Relaxed structures from a DFT study of the aqueous cleavage of the Si-Si bond of SiH2(OH)-Si(SiH3)(GeH3)2 (a cluster model of SiGe) by HF; 3 further explicit waters

They can include metastable forms and fragments. Learned potentials proposed many of the starting structures.

The reactants' complex (1 F, 2 Ge, 19 H, 4 O and 3 Si atoms, singlet), relaxed in B3LYP-D4 in a continuum of water:
29
pbc="F F F"
O -1.998 1.038 -0.398
Si -0.719 1.733 -1.206
Si 1.318 0.661 -0.756
Si 2.938 1.501 -2.227
Ge 1.114 -1.699 -1.112
Ge 2.042 1.082 1.488
F -2.487 -2.897 1.21
O -1.827 0.948 2.327
O -2.671 -1.446 -1.093
O -1.02 -1.57 2.564
H -2.248 0.103 -0.655
H -0.975 1.713 -2.673
H -0.675 3.145 -0.751
H 3.098 2.971 -2.062
H 4.253 0.859 -1.965
H 2.561 1.232 -3.641
H 2.5 -2.333 -1.354
H 0.478 -2.387 0.112
H 0.228 -1.993 -2.343
H 3.561 0.834 1.613
H 1.327 0.163 2.496
H 1.763 2.548 1.884
H -1.845 -2.33 1.797
H -1.959 1.035 1.351
H -2.698 1.107 2.721
H -2.009 -1.796 -1.711
H -2.605 -2.023 -0.3
H -0.129 -1.584 2.177
H -1.318 -0.614 2.507

The products' complex (1 F, 2 Ge, 19 H, 4 O and 3 Si atoms, singlet), relaxed in B3LYP-D4 in a continuum of water:
29
pbc="F F F"
O -0.923 0.123 2.653
Si 0.662 0.221 3.012
Si 1.047 -0.346 -0.962
Si 3.371 -0.608 -0.853
Ge 0.081 -1.733 -2.652
Ge 0.489 1.942 -1.386
F 0.828 0.777 4.534
O -2.128 -1.859 1.058
O -2.989 0.17 -0.598
O -2.201 1.957 1.303
H -1.645 -1.263 1.673
H 1.239 -1.134 3.021
H 1.376 1.187 2.159
H 3.987 -0.208 -2.146
H 3.738 -2.023 -0.577
H 3.948 0.242 0.223
H 0.29 -3.229 -2.332
H -1.435 -1.468 -2.759
H 0.719 -1.438 -4.025
H 1.462 2.534 -2.428
H 0.582 2.792 -0.102
H -0.942 2.067 -1.946
H -1.437 -2.397 0.644
H -2.434 0.195 -1.394
H 0.468 -0.762 0.342
H -2.683 -0.627 -0.099
H -1.588 2.608 0.929
H -1.39 0.882 2.175
H -2.493 1.4 0.534

An intermediate (1 F, 2 Ge, 19 H, 4 O and 3 Si atoms, singlet), relaxed in B3LYP-D4 in a continuum of water:
29
pbc="F F F"
O -1.156 -1.311 -1.002
Si 0.549 -2.317 -0.244
Si 1.364 -0.328 0.716
Si 3.672 -0.565 1.052
Ge 0.998 1.682 -0.524
Ge 0.404 -0.011 2.889
F 1.854 -3.292 0.293
O -3.118 1.736 -1.835
O -1.203 0.288 -3.175
O -2.765 0.273 0.529
H -1.065 -0.747 -1.818
H 0.759 -2.57 -1.686
H -0.495 -3.072 0.484
H 4.368 -0.931 -0.213
H 4.267 0.71 1.54
H 3.971 -1.617 2.06
H -0.476 2.128 -0.475
H 1.855 2.822 0.072
H 1.403 1.523 -2.007
H 1.284 0.922 3.75
H 0.259 -1.353 3.639
H -0.999 0.635 2.814
H -1.732 -0.795 -0.386
H -3.024 1.315 -0.951
H -2.887 2.667 -1.694
H -1.869 0.899 -2.772
H -0.393 0.816 -3.255
H -2.267 0.63 1.284
H -3.558 -0.133 0.916

An intermediate (1 F, 2 Ge, 19 H, 4 O and 3 Si atoms, singlet), relaxed in B3LYP-D4 in a continuum of water:
29
pbc="F F F"
O -1.927 -0.445 1.609
Si -0.262 -0.78 1.966
Si 1.479 0.064 0.609
Si 2.948 1.349 1.903
Ge 0.562 1.555 -1.028
Ge 2.754 -1.55 -0.613
F -0.465 -2.183 0.836
O -3.034 -0.635 -0.658
O -3.301 1.77 -1.591
O -1.166 -2.034 -1.718
H -2.244 0.346 2.072
H 0.08 -1.762 3.038
H -0.205 0.454 2.898
H 3.499 0.561 3.041
H 4.104 1.838 1.101
H 2.266 2.542 2.477
H -0.531 2.468 -0.421
H 1.638 2.482 -1.639
H -0.088 0.778 -2.196
H 3.309 -2.654 0.319
H 3.966 -0.916 -1.336
H 1.895 -2.249 -1.691
H -2.607 -0.548 0.286
H -3.124 0.3 -1.05
H -2.341 -1.156 -1.207
H -3.435 1.793 -2.552
H -2.472 2.256 -1.443
H -0.769 -2.173 -0.824
H -0.53 -1.47 -2.188

An intermediate (1 F, 2 Ge, 19 H, 4 O and 3 Si atoms, singlet), relaxed in B3LYP-D4 in a continuum of water:
29
pbc="F F F"
O -1.076 1.524 1.635
Si -2.144 0.839 2.674
Si -0.848 -0.155 -1.058
Si -2.112 -0.337 -3.03
Ge -1.138 -2.421 -0.283
Ge 1.335 -0.426 -2.048
F -1.493 -0.517 3.291
O 2.481 2.688 -0.151
O 1.533 1.522 1.927
O 1.993 -0.987 1.723
H -1.045 1.104 0.691
H -2.351 1.756 3.807
H -3.376 0.423 1.98
H -3.578 -0.427 -2.745
H -1.807 -1.512 -3.906
H -1.955 0.86 -3.913
H -2.612 -2.723 0.115
H -0.327 -2.706 1.017
H -0.741 -3.58 -1.246
H 1.432 -1.251 -3.364
H 2.374 -1.097 -1.1
H 1.998 0.942 -2.408
H 0.53 1.611 1.873
H 3.432 2.871 -0.079
H 2.294 -1.14 0.808
H 1.927 1.98 1.096
H 2.391 2.122 -0.939
H 1.729 0.512 1.853
H 1.153 -1.477 1.779
